Relaxed structures from a DFT study of these cases:
- a 2-atom Mn cluster on graphene
- a single Mn adatom on graphene
- a 3-atom Mn cluster on graphene
- a 4-atom Mn cluster on graphene
- a 5-atom Mn cluster on graphene
- a 6-atom Mn cluster on graphene

They can include metastable forms and reference structures, such as a clean host or a free molecule. Learned potentials proposed many of the starting structures, and made any amorphous part.

A slab (C50Mn4, net moment 1.2 μB), relaxed in r2SCAN+rVV10:
54
Lattice="12.2745 0 0 6.1372 10.63 0 0 0 18.5" pbc="T T F"
C 2.457 -0.001 2.001
C 4.906 -0.001 2.009
C 1.233 0.706 1.992
C 3.682 0.709 2.005
C 6.131 0.706 2.005
C 8.579 0.704 2.001
C 11.054 0.694 1.968
C 1.239 2.123 1.991
C 3.683 2.125 2.005
C 6.132 2.126 1.999
C 8.576 2.124 1.969
C 11.057 2.12 1.969
C 2.46 2.835 2.001
C 4.909 2.836 2.004
C 7.353 2.838 1.989
C 9.81 2.84 1.969
C 12.291 2.836 1.97
C 2.461 4.255 2.006
C 4.91 4.252 2.005
C 7.36 4.255 1.989
C 9.813 4.266 1.967
C 12.288 4.257 2.001
C 3.686 4.962 2.01
C 6.136 4.962 2
C 8.583 4.969 1.988
C 11.044 4.975 2
C 13.515 4.968 2.012
C 3.684 6.377 2.013
C 6.138 6.378 2.004
C 8.59 6.382 1.997
C 11.047 6.394 2.009
C 13.506 6.381 2.016
C 4.911 7.083 2.009
C 7.364 7.088 2.003
C 9.819 7.093 2.002
C 12.275 7.091 2.016
C 14.732 7.085 2.016
C 4.911 8.498 2.004
C 7.366 8.503 2.004
C 9.818 8.507 2.008
C 12.272 8.505 2.016
C 14.729 8.5 2.016
C 6.14 9.208 2
C 8.592 9.213 2.005
C 11.045 9.214 2.012
C 13.498 9.21 2.016
C 15.957 9.197 2.01
C 6.146 10.622 1.99
C 13.489 10.622 2.011
C 15.96 10.616 2
Mn 9.795 1.358 3.905
Mn 11.057 3.616 3.904
Mn 11.538 1.901 5.862
Mn 9.299 3.08 5.851

A slab (C50Mn4, net moment 9.3 μB), relaxed in r2SCAN+rVV10:
54
Lattice="12.2745 0 0 6.1372 10.63 0 0 0 18.5" pbc="T T F"
C 0 0 2.013
C 2.456 0 2.01
C 4.909 0.001 2.008
C 7.365 0.001 2.011
C 9.819 0 2.014
C 1.228 0.707 2.009
C 3.682 0.708 2.01
C 6.137 0.709 2.012
C 8.592 0.708 2.014
C 11.047 0.707 2.011
C 1.228 2.122 1.998
C 3.684 2.125 2.009
C 6.137 2.125 2.016
C 8.591 2.125 2.011
C 11.045 2.122 2.001
C 2.458 2.832 1.998
C 4.91 2.834 2.013
C 7.363 2.834 2.014
C 9.816 2.832 2.001
C 12.274 2.824 1.99
C 2.465 4.247 1.991
C 9.81 4.248 1.994
C 12.275 4.244 1.961
C 4.912 4.251 2.011
C 7.363 4.25 2.011
C 3.687 4.96 2.001
C 6.137 4.961 2.013
C 8.588 4.96 2
C 11.037 4.958 1.972
C 13.511 4.956 1.962
C 3.687 6.379 2.001
C 6.137 6.377 2.014
C 8.589 6.378 1.997
C 11.039 6.385 1.956
C 13.51 6.385 1.974
C 4.911 7.088 2.012
C 7.364 7.087 2.011
C 9.813 7.091 1.98
C 12.273 7.097 1.955
C 14.738 7.091 1.994
C 4.911 8.505 2.015
C 7.365 8.505 2.011
C 9.818 8.507 1.992
C 12.274 8.511 1.982
C 14.732 8.507 2.001
C 6.138 9.213 2.016
C 8.591 9.214 2.006
C 11.045 9.216 1.994
C 13.503 9.215 1.999
C 15.958 9.214 2.012
Mn 12.352 5.483 3.979
Mn 10.641 6.197 5.864
Mn 13.23 6.993 5.943
Mn 12.588 4.41 6.385

A slab (C50Mn4), relaxed in PBEsol:
54
Lattice="12.294 0 0 6.147 10.6469 0 0 0 18.5294" pbc="T T F"
C 4.919 2.85 1.834
C 11.064 10.636 1.829
C 3.677 0.696 1.875
C 6.156 0.708 1.877
C 3.68 2.131 1.878
C 6.159 2.143 1.879
C 9.839 0 2.029
C 1.219 0.706 1.991
C 8.621 0.711 1.993
C 11.064 0.711 2.029
C 8.617 2.133 1.991
C 11.065 2.128 2.029
C 13.508 2.128 1.993
C 2.439 2.842 1.963
C 7.394 2.849 1.959
C 9.841 2.843 2.02
C 12.29 2.839 2.028
C 4.923 4.271 1.965
C 7.386 4.27 1.981
C 9.838 4.261 2.026
C 14.743 4.263 2.034
C 3.684 4.979 2.041
C 6.162 4.981 1.99
C 8.613 4.973 2.011
C 6.15 6.388 2.025
C 8.605 6.39 2.018
C 7.377 7.096 2.019
C 9.832 7.098 2.022
C 7.37 8.513 2.01
C 9.821 8.505 1.986
C 12.298 8.508 2.038
C 6.144 9.225 2.026
C 8.596 9.216 1.979
C 11.059 9.215 1.961
C 13.533 9.223 2.032
C 8.589 10.637 1.957
C 13.543 10.645 1.962
C 18.436 10.643 2.02
C 12.291 4.262 2.056
C 11.065 4.971 2.05
C 13.512 4.973 2.082
C 11.066 6.386 2.053
C 13.521 6.387 2.103
C 15.983 6.399 2.084
C 4.917 7.1 2.055
C 12.294 7.088 2.082
C 14.755 7.099 2.104
C 4.917 8.515 2.052
C 14.764 8.513 2.082
C 15.985 9.225 2.057
Mn 3.886 3.387 3.7
Mn 12.088 10.1 3.695
Mn 3.89 0.866 4.017
Mn 5.933 1.972 4.031

A slab (C50Mn4), relaxed in rev-vdW-DF2:
54
Lattice="12.3195 0 0 6.1598 10.669 0 0 0 18.5679" pbc="T T F"
C 3.687 0.702 1.934
C 6.167 0.709 1.919
C 3.689 2.136 1.928
C 6.171 2.143 1.933
C 4.931 2.853 1.895
C 11.087 10.661 1.888
C 9.859 -0.001 2.017
C 1.222 0.708 1.996
C 8.634 0.711 1.987
C 11.086 0.712 2.017
C 8.633 2.137 1.989
C 11.088 2.133 2.015
C 13.54 2.134 1.986
C 2.446 2.848 1.964
C 9.86 2.848 2.01
C 12.316 2.846 2.013
C 7.407 2.853 1.976
C 4.933 4.277 1.987
C 7.4 4.277 1.995
C 9.858 4.269 2.02
C 12.317 4.271 2.037
C 14.774 4.272 2.022
C 3.693 4.988 2.039
C 6.172 4.988 2.005
C 8.629 4.983 2.016
C 11.087 4.981 2.039
C 6.161 6.401 2.032
C 8.623 6.404 2.026
C 11.089 6.4 2.045
C 7.392 7.11 2.028
C 9.854 7.113 2.026
C 4.927 8.533 2.046
C 7.386 8.531 2.019
C 9.843 8.525 2
C 12.324 8.527 2.034
C 6.157 9.244 2.027
C 8.615 9.236 1.996
C 11.084 9.237 1.981
C 13.561 9.242 2.021
C 16.017 9.244 2.042
C 8.608 10.66 1.982
C 13.568 10.667 1.962
C 18.475 10.666 2.016
C 13.542 4.984 2.056
C 13.55 6.401 2.077
C 16.016 6.409 2.069
C 4.927 7.114 2.051
C 12.32 7.105 2.064
C 14.785 7.113 2.079
C 14.793 8.531 2.059
Mn 3.884 3.433 3.883
Mn 12.102 10.091 3.885
Mn 3.85 0.864 4.174
Mn 5.953 1.977 4.26

A slab (C50Mn4, net moment 4 μB), relaxed in PBEsol:
54
Lattice="12.294 0 0 6.147 10.6469 0 0 0 18.5294" pbc="T T F"
C 11.07 2.126 1.893
C 9.829 2.843 1.901
C 4.917 -0.001 2.019
C 1.237 0.705 1.985
C 3.689 0.71 2.011
C 6.142 0.706 2.019
C 8.594 0.696 1.984
C 11.068 0.694 1.975
C 1.247 2.123 1.994
C 3.69 2.127 2.011
C 6.143 2.132 2.017
C 8.59 2.124 1.989
C 2.462 2.837 2.004
C 4.916 2.842 2.017
C 7.359 2.845 2.013
C 12.31 2.844 1.977
C 2.463 4.263 2.011
C 4.916 4.26 2.017
C 7.37 4.263 2.005
C 9.832 4.275 1.989
C 12.305 4.272 1.977
C 3.688 4.97 2.017
C 6.142 4.971 2.014
C 8.593 4.981 2.013
C 11.071 4.987 1.985
C 13.539 4.98 2.011
C 3.688 6.388 2.018
C 6.146 6.389 2.017
C 8.602 6.39 2.017
C 11.067 6.409 2.019
C 13.528 6.39 2.016
C 4.917 7.097 2.017
C 7.373 7.098 2.016
C 9.836 7.105 2.02
C 12.294 7.103 2.019
C 14.755 7.097 2.019
C 4.916 8.511 2.011
C 7.379 8.517 2.011
C 9.836 8.519 2.019
C 12.292 8.519 2.023
C 14.754 8.512 2.016
C 6.151 9.225 2.004
C 8.606 9.226 2.011
C 11.065 9.228 2.021
C 13.519 9.225 2.019
C 15.98 9.208 2.01
C 6.161 10.635 1.994
C 8.612 10.644 2.001
C 13.507 10.635 2.018
C 15.976 10.631 1.977
Mn 9.854 1.433 3.644
Mn 11.064 3.527 3.646
Mn 11.65 1.79 5.156
Mn 9.278 3.157 5.153

A slab (C50Mn4, net moment 3.9 μB), relaxed in rev-vdW-DF2:
54
Lattice="12.3195 0 0 6.1598 10.669 0 0 0 18.5679" pbc="T T F"
C 11.093 2.131 1.9
C 9.85 2.848 1.9
C 4.927 -0.001 2.029
C 1.239 0.707 1.997
C 3.697 0.711 2.025
C 6.155 0.708 2.02
C 8.613 0.699 1.977
C 11.091 0.696 1.977
C 1.248 2.128 2.002
C 3.698 2.132 2.022
C 6.156 2.137 2.014
C 8.609 2.129 1.975
C 2.467 2.843 2.015
C 4.926 2.847 2.021
C 12.334 2.85 1.976
C 7.376 2.85 1.999
C 2.469 4.272 2.021
C 4.927 4.268 2.023
C 7.385 4.272 1.993
C 9.852 4.283 1.975
C 12.33 4.28 1.977
C 3.696 4.98 2.029
C 6.155 4.982 2.014
C 8.611 4.99 1.999
C 11.093 4.995 1.977
C 13.567 4.99 2.017
C 3.696 6.401 2.031
C 6.159 6.402 2.023
C 8.62 6.403 2.014
C 11.089 6.42 2.017
C 13.556 6.404 2.024
C 4.927 7.112 2.029
C 7.389 7.113 2.022
C 9.857 7.119 2.021
C 12.319 7.118 2.024
C 14.785 7.112 2.03
C 4.927 8.529 2.021
C 7.394 8.535 2.023
C 9.856 8.536 2.029
C 12.318 8.537 2.03
C 14.784 8.53 2.024
C 6.164 9.245 2.016
C 8.624 9.246 2.025
C 11.087 9.247 2.031
C 13.547 9.244 2.024
C 16.014 9.228 2.017
C 6.172 10.658 2.002
C 8.628 10.666 2.016
C 13.536 10.658 2.016
C 16.01 10.653 1.978
Mn 9.86 1.43 3.695
Mn 11.083 3.549 3.695
Mn 11.679 1.791 5.221
Mn 9.272 3.182 5.228

A slab (C50Mn5, net moment 4 μB), relaxed in r2SCAN+rVV10:
55
Lattice="12.2745 0 0 6.1372 10.63 0 0 0 18.5" pbc="T T F"
C 3.693 6.371 1.848
C 4.917 7.078 1.828
C 3.692 4.952 1.937
C 6.141 4.954 1.931
C 6.14 6.368 1.889
C 13.49 6.377 1.943
C 14.722 7.087 1.869
C 4.912 8.5 1.853
C 14.72 8.508 1.857
C 15.954 9.217 1.864
C 0.005 0.006 2.048
C 4.91 0.001 2.05
C 7.359 0.009 1.978
C 9.812 0.009 1.953
C 6.135 0.712 2.02
C 8.586 0.718 1.97
C 6.137 2.128 2.013
C 8.591 2.129 2.009
C 4.912 2.832 2.018
C 7.365 2.835 1.999
C 9.82 2.838 2.047
C 4.918 4.243 1.956
C 7.368 4.25 1.978
C 9.82 4.253 2.039
C 8.594 4.958 1.999
C 8.598 6.371 1.995
C 11.044 6.378 2.025
C 7.37 7.078 1.952
C 9.821 7.085 2.023
C 12.263 7.089 1.988
C 7.373 8.501 1.99
C 9.823 8.504 2.047
C 12.267 8.504 1.996
C 6.14 9.214 1.969
C 11.044 9.216 2.041
C 13.493 9.22 1.953
C 2.459 0.004 2.09
C 1.232 0.714 2.095
C 3.684 0.708 2.081
C 11.046 0.715 2.05
C 1.23 2.124 2.117
C 3.683 2.125 2.071
C 11.046 2.137 2.087
C 2.457 2.825 2.102
C 12.27 2.838 2.113
C 2.461 4.246 2.063
C 12.265 4.25 2.089
C 11.044 4.958 2.052
C 13.496 4.961 2.051
C 8.6 9.216 2.062
Mn 14.785 5.755 3.971
Mn 16.995 9.779 4.05
Mn 14.602 8.516 4.234
Mn 6.986 8.14 4.285
Mn 4.546 7.264 4.857

A slab (C50Mn5, net moment 2 μB), relaxed in r2SCAN+rVV10:
55
Lattice="12.2745 0 0 6.1372 10.63 0 0 0 18.5" pbc="T T F"
C 9.818 0.001 1.84
C 8.595 0.706 1.807
C 8.597 2.126 1.845
C 13.505 10.626 1.846
C 6.129 0.712 1.888
C 11.057 0.717 1.88
C 6.128 2.131 1.894
C 11.061 2.133 1.915
C 7.358 2.842 1.876
C 9.831 2.839 1.922
C 14.731 8.49 1.902
C 13.505 9.2 1.915
C 15.956 9.2 1.868
C 0.007 0.006 1.967
C 4.9 0.002 2.001
C 1.233 0.714 2.008
C 3.67 0.714 2.013
C 1.23 2.128 1.987
C 3.674 2.128 1.979
C 2.452 2.837 1.991
C 4.901 2.84 1.962
C 12.277 2.837 1.979
C 4.904 4.256 1.976
C 7.358 4.26 1.985
C 12.278 4.254 2.04
C 14.728 4.252 1.997
C 3.678 4.96 1.989
C 6.128 4.968 2.005
C 13.503 4.958 2.032
C 3.681 6.374 1.981
C 13.502 6.373 2.038
C 4.909 7.078 2.005
C 14.729 7.081 1.971
C 4.91 8.495 1.965
C 6.143 9.211 2.043
C 2.456 0.004 2.056
C 9.828 4.253 2.062
C 8.59 4.964 2.105
C 11.057 4.963 2.103
C 6.135 6.377 2.053
C 7.366 7.087 2.122
C 12.277 7.075 2.104
C 7.371 8.501 2.115
C 12.279 8.496 2.069
C 8.592 9.211 2.124
C 11.042 9.214 2.109
C 8.592 6.386 2.164
C 11.052 6.376 2.152
C 9.818 7.088 2.183
C 9.813 8.502 2.166
Mn 8.521 3.264 3.935
Mn 12.466 10.073 3.919
Mn 17.026 9.97 3.965
Mn 6.216 2.034 4.55
Mn 8.682 0.626 4.559

A slab (C50Mn5, net moment 4 μB), relaxed in r2SCAN+rVV10:
55
Lattice="12.2745 0 0 6.1372 10.63 0 0 0 18.5" pbc="T T F"
C 9.82 4.255 1.915
C 8.581 4.959 1.922
C 11.055 4.959 1.924
C 0.002 0 2.026
C 2.454 0.001 2.029
C 4.91 0.001 2.031
C 7.364 0 2.03
C 1.225 0.708 2.021
C 3.68 0.707 2.026
C 6.135 0.707 2.024
C 8.588 0.704 2.021
C 11.047 0.704 2.019
C 1.231 2.126 2.003
C 3.682 2.125 2.013
C 6.133 2.125 2.003
C 8.585 2.123 1.994
C 11.056 2.123 1.992
C 2.454 2.834 2.002
C 4.905 2.833 2.002
C 7.355 2.832 1.978
C 9.818 2.831 1.963
C 12.28 2.834 1.979
C 7.357 4.25 1.951
C 2.458 4.252 1.994
C 4.909 4.251 1.994
C 12.285 4.252 1.952
C 3.682 4.96 2
C 6.132 4.959 1.977
C 13.505 4.96 1.978
C 3.685 6.378 2.006
C 6.136 6.379 1.992
C 8.586 6.382 1.967
C 11.057 6.382 1.971
C 13.508 6.38 1.995
C 4.908 7.087 2.01
C 7.356 7.089 1.998
C 9.819 7.093 1.996
C 12.283 7.09 2.003
C 14.732 7.088 2.011
C 4.912 8.505 2.023
C 7.364 8.506 2.021
C 9.821 8.513 2.026
C 12.279 8.506 2.025
C 14.732 8.505 2.025
C 6.136 9.212 2.027
C 8.589 9.214 2.028
C 11.048 9.214 2.031
C 13.502 9.212 2.031
C 15.957 9.212 2.028
C 15.958 10.628 2.024
Mn 9.832 5.718 4.096
Mn 9.807 2.799 4.385
Mn 8.469 4.554 6.047
Mn 11.142 4.526 6.071
Mn 9.772 2.409 6.931

A slab (C50Mn5, net moment 22 μB), relaxed in r2SCAN+rVV10:
55
Lattice="12.2745 0 0 6.1372 10.63 0 0 0 18.5" pbc="T T F"
C 13.5 10.626 1.844
C 4.898 -0.001 1.942
C 9.83 0 1.936
C 6.134 0.707 1.873
C 8.599 0.71 1.883
C 6.132 2.13 1.927
C 8.597 2.132 1.92
C 13.504 9.205 1.915
C 0.005 -0.001 2.003
C 2.452 0 2.002
C 1.225 0.711 2.014
C 3.668 0.712 1.982
C 11.06 0.713 1.979
C 3.669 2.126 2.009
C 11.058 2.126 2.004
C 13.5 2.126 2.028
C 2.449 2.836 2.036
C 4.901 2.838 2.013
C 7.367 2.842 1.954
C 9.824 2.84 2.006
C 12.275 2.836 2.034
C 4.909 4.259 2.043
C 7.366 4.263 1.993
C 9.822 4.262 2.03
C 6.138 4.966 2.02
C 8.592 4.967 2.015
C 11.047 4.962 2.048
C 3.685 6.377 2.049
C 6.141 6.38 2.032
C 8.593 6.382 2.026
C 11.047 6.378 2.041
C 13.501 6.373 2.042
C 4.913 7.085 2.039
C 7.366 7.088 2.026
C 9.818 7.085 2.029
C 12.274 7.077 2.03
C 14.73 7.078 2.031
C 4.923 8.498 2.021
C 7.367 8.504 2.019
C 9.811 8.5 2.009
C 12.269 8.495 1.979
C 14.734 8.492 1.98
C 6.143 9.211 2.013
C 8.589 9.213 2.007
C 11.036 9.206 1.971
C 15.966 9.205 1.987
C 12.275 4.254 2.051
C 14.728 4.252 2.056
C 3.68 4.961 2.058
C 13.5 4.957 2.056
Mn 12.293 9.991 3.977
Mn 15.09 10.142 4.081
Mn 5.957 2.184 4.275
Mn 8.783 2.316 4.307
Mn 7.426 0.702 5.745

A slab (C50Mn5, net moment 23.6 μB), relaxed in r2SCAN+rVV10:
55
Lattice="12.2745 0 0 6.1372 10.63 0 0 0 18.5" pbc="T T F"
C 9.826 2.83 1.949
C 9.829 4.257 1.949
C 0.002 0 2.009
C 2.455 0 2.019
C 4.909 -0.001 2.017
C 1.226 0.708 2.014
C 3.68 0.707 2.019
C 6.134 0.705 2.008
C 8.592 0.7 1.99
C 11.048 0.706 1.994
C 1.229 2.126 2.01
C 3.681 2.126 2.017
C 6.129 2.121 2.001
C 8.595 2.118 1.96
C 11.055 2.123 1.979
C 2.454 2.835 2.015
C 4.905 2.833 2.008
C 7.355 2.829 1.971
C 12.277 2.835 1.993
C 2.455 4.252 2.014
C 4.907 4.253 2.006
C 7.358 4.258 1.963
C 12.279 4.253 1.991
C 3.681 4.961 2.013
C 6.129 4.965 1.993
C 8.592 4.968 1.953
C 11.053 4.964 1.978
C 13.503 4.961 2.007
C 3.683 6.379 2.014
C 6.136 6.382 2
C 8.593 6.386 1.984
C 11.05 6.381 1.993
C 13.504 6.379 2.011
C 4.908 7.087 2.011
C 7.363 7.089 1.998
C 9.821 7.089 1.996
C 12.275 7.087 2.008
C 14.729 7.086 2.016
C 4.911 8.505 2.012
C 7.365 8.506 2.011
C 9.82 8.505 2.012
C 12.275 8.505 2.014
C 14.731 8.504 2.014
C 6.136 9.212 2.013
C 8.591 9.212 2.015
C 11.047 9.212 2.016
C 13.501 9.211 2.013
C 15.956 9.211 2.01
C 13.501 10.627 2.004
C 15.959 10.627 1.997
Mn 8.524 3.526 3.999
Mn 10.376 2.846 5.879
Mn 9.206 5.283 5.971
Mn 7.732 3.035 6.567
Mn 9.643 3.904 8.236

A slab (C50Mn5, net moment 11.7 μB), relaxed in r2SCAN+rVV10:
55
Lattice="12.2745 0 0 6.1372 10.63 0 0 0 18.5" pbc="T T F"
C 9.81 0.011 1.937
C 3.678 6.369 1.939
C 6.143 6.364 1.938
C 4.91 7.077 1.909
C 4.91 8.504 1.869
C 14.719 8.505 1.939
C 15.948 9.218 1.908
C 0.007 0.014 2.009
C 7.358 0.01 1.993
C 1.235 0.715 2.049
C 6.134 0.711 2.021
C 8.581 0.72 1.959
C 11.046 0.721 1.975
C 1.229 2.128 2.048
C 3.683 2.125 2.048
C 6.137 2.126 2.006
C 8.589 2.13 1.973
C 11.046 2.142 2.005
C 4.91 2.831 2.019
C 7.363 2.833 1.983
C 9.821 2.84 1.988
C 12.274 2.839 2.03
C 4.915 4.242 1.991
C 7.366 4.248 1.974
C 14.725 4.248 2.034
C 9.822 4.253 2
C 12.273 4.253 2.024
C 6.142 4.946 1.961
C 3.681 4.952 2.003
C 8.597 4.958 1.99
C 11.047 4.961 2.016
C 13.498 4.959 2.017
C 8.605 6.369 2.008
C 11.047 6.375 2.026
C 13.492 6.373 1.997
C 7.376 7.08 1.978
C 9.823 7.084 2.033
C 12.27 7.084 2.02
C 14.721 7.082 1.976
C 7.38 8.503 2.01
C 12.268 8.502 2.038
C 6.141 9.215 1.974
C 13.493 9.216 2.006
C 2.459 0.002 2.061
C 4.909 0.001 2.05
C 3.684 0.71 2.059
C 2.455 2.833 2.051
C 9.823 8.504 2.051
C 8.602 9.216 2.051
C 11.046 9.214 2.055
Mn 6.166 7.722 3.917
Mn 17.15 10.012 3.921
Mn 3.858 6.335 4.318
Mn 14.784 8.741 4.311
Mn 16.808 8.305 5.937

A slab (C50Mn5, net moment 13.8 μB), relaxed in r2SCAN+rVV10:
55
Lattice="12.2745 0 0 6.1372 10.63 0 0 0 18.5" pbc="T T F"
C 8.58 4.962 1.945
C 11.059 4.962 1.946
C 2.455 0.002 2.026
C 4.91 0.002 2.026
C 1.228 0.708 2.018
C 3.682 0.71 2.021
C 6.137 0.708 2.018
C 8.59 0.703 2.02
C 11.049 0.703 2.02
C 1.23 2.125 2
C 3.682 2.126 2.006
C 6.134 2.125 2
C 8.584 2.119 2.004
C 11.055 2.119 2.004
C 2.457 2.835 1.995
C 4.908 2.835 1.995
C 7.357 2.833 1.983
C 9.82 2.828 1.989
C 12.282 2.833 1.984
C 2.457 4.251 1.986
C 4.907 4.251 1.985
C 7.356 4.251 1.956
C 9.82 4.252 1.969
C 12.284 4.251 1.958
C 3.682 4.961 1.99
C 6.133 4.961 1.971
C 13.506 4.961 1.972
C 3.682 6.378 1.997
C 6.133 6.379 1.988
C 8.583 6.381 1.976
C 11.056 6.381 1.977
C 13.506 6.379 1.989
C 4.908 7.088 2.003
C 7.356 7.091 1.997
C 9.819 7.096 2.006
C 12.283 7.091 1.998
C 14.732 7.087 2.003
C 4.909 8.503 2.017
C 7.363 8.506 2.018
C 9.82 8.512 2.027
C 12.276 8.506 2.018
C 14.73 8.503 2.017
C 6.137 9.212 2.022
C 8.591 9.216 2.026
C 11.049 9.216 2.027
C 13.503 9.212 2.022
C 15.957 9.211 2.022
C 6.139 10.628 2.023
C 13.5 10.628 2.023
C 15.957 10.626 2.021
Mn 9.825 5.705 4.085
Mn 9.801 2.981 4.345
Mn 8.47 4.593 6.163
Mn 11.149 4.567 6.171
Mn 9.784 2.394 6.889

A slab (C50Mn5, net moment 1.8 μB), relaxed in r2SCAN+rVV10:
55
Lattice="12.2745 0 0 6.1372 10.63 0 0 0 18.5" pbc="T T F"
C 1.224 0.706 2.021
C 3.671 0.701 2.005
C 6.138 0.695 1.979
C 8.604 0.701 2.006
C 11.051 0.706 2.021
C 3.666 2.126 2.026
C 6.137 2.123 1.963
C 8.609 2.126 2.027
C 11.051 2.128 2.031
C 13.499 2.128 2.031
C 2.441 2.84 2.034
C 4.898 2.842 2.009
C 7.377 2.842 2.009
C 9.834 2.84 2.034
C 12.275 2.836 2.031
C 4.9 4.268 1.992
C 7.373 4.268 1.989
C 9.826 4.256 2.02
C 12.274 4.253 2.024
C 14.722 4.256 2.022
C 3.67 4.971 2.002
C 6.137 4.977 1.961
C 8.603 4.97 2
C 11.05 4.962 2.015
C 13.498 4.963 2.016
C 6.137 6.395 1.968
C 8.595 6.38 1.984
C 11.047 6.377 1.997
C 13.501 6.377 1.997
C 15.953 6.381 1.985
C 4.909 7.092 1.976
C 7.365 7.091 1.976
C 9.821 7.086 1.987
C 12.274 7.083 1.987
C 14.727 7.086 1.987
C 4.912 8.505 1.988
C 7.364 8.505 1.988
C 9.819 8.5 1.984
C 12.274 8.496 1.973
C 14.731 8.5 1.983
C 6.138 9.213 1.996
C 8.588 9.21 1.995
C 11.044 9.198 1.983
C 13.505 9.198 1.981
C 15.961 9.211 1.994
C 6.138 10.629 2.014
C 8.579 10.622 2.011
C 11.039 10.615 1.995
C 13.511 10.615 1.992
C 15.971 10.622 2.011
Mn 6.127 3.755 3.945
Mn 4.805 1.363 3.964
Mn 7.481 1.378 3.968
Mn 12.287 10.205 5.269
Mn 6.133 2.316 6.019

A slab (C50Mn5, net moment 1.9 μB), relaxed in r2SCAN+rVV10:
55
Lattice="12.2745 0 0 6.1372 10.63 0 0 0 18.5" pbc="T T F"
C 9.819 0.001 1.841
C 8.597 0.706 1.806
C 8.597 2.126 1.845
C 13.505 10.626 1.841
C 6.128 0.712 1.879
C 11.058 0.717 1.876
C 6.127 2.132 1.896
C 11.061 2.132 1.91
C 7.358 2.841 1.883
C 9.832 2.839 1.92
C 14.731 8.489 1.905
C 13.505 9.2 1.914
C 15.956 9.2 1.873
C 0.007 0.006 1.969
C 4.899 0.003 1.991
C 1.234 0.714 2.01
C 3.671 0.713 2.009
C 1.23 2.129 1.988
C 3.674 2.128 1.979
C 2.453 2.838 1.992
C 4.901 2.84 1.965
C 12.279 2.837 1.977
C 4.904 4.258 1.979
C 7.358 4.26 1.994
C 12.278 4.254 2.04
C 14.728 4.253 1.999
C 3.679 4.961 1.991
C 6.128 4.968 2.01
C 13.504 4.96 2.033
C 3.681 6.375 1.984
C 13.502 6.374 2.038
C 4.908 7.078 2.007
C 14.729 7.082 1.973
C 4.909 8.495 1.967
C 6.142 9.21 2.044
C 2.455 0.003 2.055
C 9.828 4.253 2.065
C 8.589 4.964 2.107
C 11.057 4.964 2.104
C 6.135 6.376 2.054
C 7.367 7.088 2.122
C 12.277 7.076 2.102
C 7.371 8.5 2.116
C 12.278 8.496 2.062
C 8.592 9.211 2.123
C 11.043 9.214 2.105
C 8.591 6.386 2.163
C 11.051 6.375 2.151
C 9.817 7.088 2.181
C 9.812 8.501 2.164
Mn 8.533 3.265 3.932
Mn 12.469 10.077 3.912
Mn 17.035 9.98 3.965
Mn 6.227 2.044 4.542
Mn 8.691 0.627 4.561

A slab (C50Mn5, net moment 1 μB), relaxed in PBEsol:
55
Lattice="12.294 0 0 6.147 10.6469 0 0 0 18.5294" pbc="T T F"
C 8.607 2.136 1.74
C 7.369 2.849 1.755
C 7.371 4.281 1.836
C 11.083 0.696 1.95
C 9.843 2.845 1.866
C 6.128 4.988 1.897
C 8.607 4.983 1.911
C 6.143 6.392 1.94
C 1.234 0.706 2.041
C 8.609 0.695 1.952
C 6.132 2.138 1.953
C 11.083 2.125 1.996
C 12.311 2.846 2.049
C 4.893 2.853 2.015
C 4.905 4.277 1.959
C 9.841 4.274 1.962
C 3.68 4.976 2.009
C 11.077 4.978 2.046
C 8.606 6.405 1.988
C 15.981 6.391 2.002
C 4.914 7.096 1.974
C 7.379 7.101 1.97
C 9.834 7.101 2.046
C 14.751 7.095 2.037
C 4.918 8.511 1.981
C 7.378 8.515 2.003
C 14.757 8.506 2.03
C 6.153 9.222 1.992
C 8.605 9.225 2.042
C 15.989 9.205 1.994
C 6.167 10.633 2.002
C 13.522 10.631 2.005
C 16.001 10.628 1.972
C 3.683 0.704 2.077
C 6.139 0.702 2.098
C 1.23 2.131 2.061
C 3.677 2.129 2.074
C 2.455 2.843 2.071
C 12.3 4.263 2.058
C 14.75 4.261 2.054
C 13.526 4.971 2.065
C 11.067 6.386 2.068
C 13.522 6.389 2.067
C 12.295 7.096 2.085
C 9.833 8.516 2.063
C 12.294 8.512 2.094
C 11.059 9.225 2.09
C 13.523 9.206 2.066
C 8.605 10.644 2.056
C 11.049 10.636 2.099
Mn 8.46 3.328 3.49
Mn 9.941 1.432 3.724
Mn 7.556 0.7 3.994
Mn 6.241 2.574 3.957
Mn 8.495 2.267 5.508

A slab (C50Mn5, net moment 3.8 μB), relaxed in rev-vdW-DF2:
55
Lattice="12.3195 0 0 6.1598 10.669 0 0 0 18.5679" pbc="T T F"
C 1.236 0.713 2.001
C 3.692 0.712 1.996
C 6.148 0.712 1.993
C 8.624 0.71 2.027
C 11.1 0.713 1.996
C 1.234 2.134 2.014
C 3.693 2.134 1.999
C 6.151 2.139 1.987
C 8.626 2.143 1.993
C 11.097 2.137 2.021
C 2.464 2.846 2.013
C 4.924 2.848 1.991
C 12.323 2.847 2.024
C 7.385 2.854 1.989
C 9.863 2.853 2.022
C 2.465 4.267 2.023
C 4.927 4.27 1.999
C 7.389 4.276 1.988
C 9.857 4.276 2.022
C 12.321 4.27 2.034
C 3.696 4.978 2.014
C 6.157 4.982 1.994
C 8.623 4.986 1.997
C 11.09 4.981 2.031
C 13.553 4.979 2.034
C 3.697 6.399 2.016
C 6.16 6.403 1.997
C 8.623 6.403 2
C 11.086 6.402 2.026
C 13.551 6.399 2.035
C 4.928 7.109 2.003
C 7.39 7.113 1.995
C 9.856 7.113 2.011
C 12.319 7.109 2.032
C 14.784 7.109 2.028
C 4.932 8.53 1.993
C 7.392 8.535 1.992
C 9.854 8.535 2.001
C 12.314 8.53 2.023
C 14.786 8.525 2.026
C 6.163 9.245 1.988
C 8.622 9.247 1.995
C 11.082 9.244 1.999
C 13.548 9.236 2.026
C 16.02 9.235 2
C 6.167 10.668 1.991
C 8.623 10.668 1.997
C 11.079 10.667 1.992
C 13.544 10.662 1.996
C 16.025 10.663 1.999
Mn 7.178 0.056 4.239
Mn 8.492 2.34 4.236
Mn 9.826 0.041 4.325
Mn 6.365 2.045 5.467
Mn 8.448 0.848 6.171
